Relaxed structures from a DFT study of gaseous Ir(O2CH); name: (formato)iridium

They can include metastable forms and fragments. An ion may have rearranged or come apart. Learned potentials proposed many of the starting structures.

The neutral form of Ir(O2CH) (1 C, 1 H, 1 Ir and 2 O atoms, triplet), relaxed in ωB97X-D3(BJ):
5
pbc="F F F"
Ir -0.708 -1.112 1.474
O 0.899 -0.356 0.419
C 0.183 0.304 -0.401
O -1.061 0.28 -0.308
H 0.688 0.884 -1.183

The cation of Ir(O2CH) (1 C, 1 H, 1 Ir and 2 O atoms, charge +1, doublet), relaxed in ωB97X-D3(BJ):
5
pbc="F F F"
Ir -0.73 -1.035 1.339
O 0.913 -0.378 0.43
C 0.214 0.303 -0.392
O -1.042 0.194 -0.193
H 0.646 0.916 -1.185

The anion of Ir(O2CH) (1 C, 1 H, 1 Ir and 2 O atoms, charge -1, doublet), relaxed in ωB97X-D3(BJ):
5
pbc="F F F"
Ir 0.882 -2.056 0.389
O -0.129 -0.395 0.773
C -0.224 0.538 -0.118
O -0.828 1.592 0.028
H 0.299 0.32 -1.071
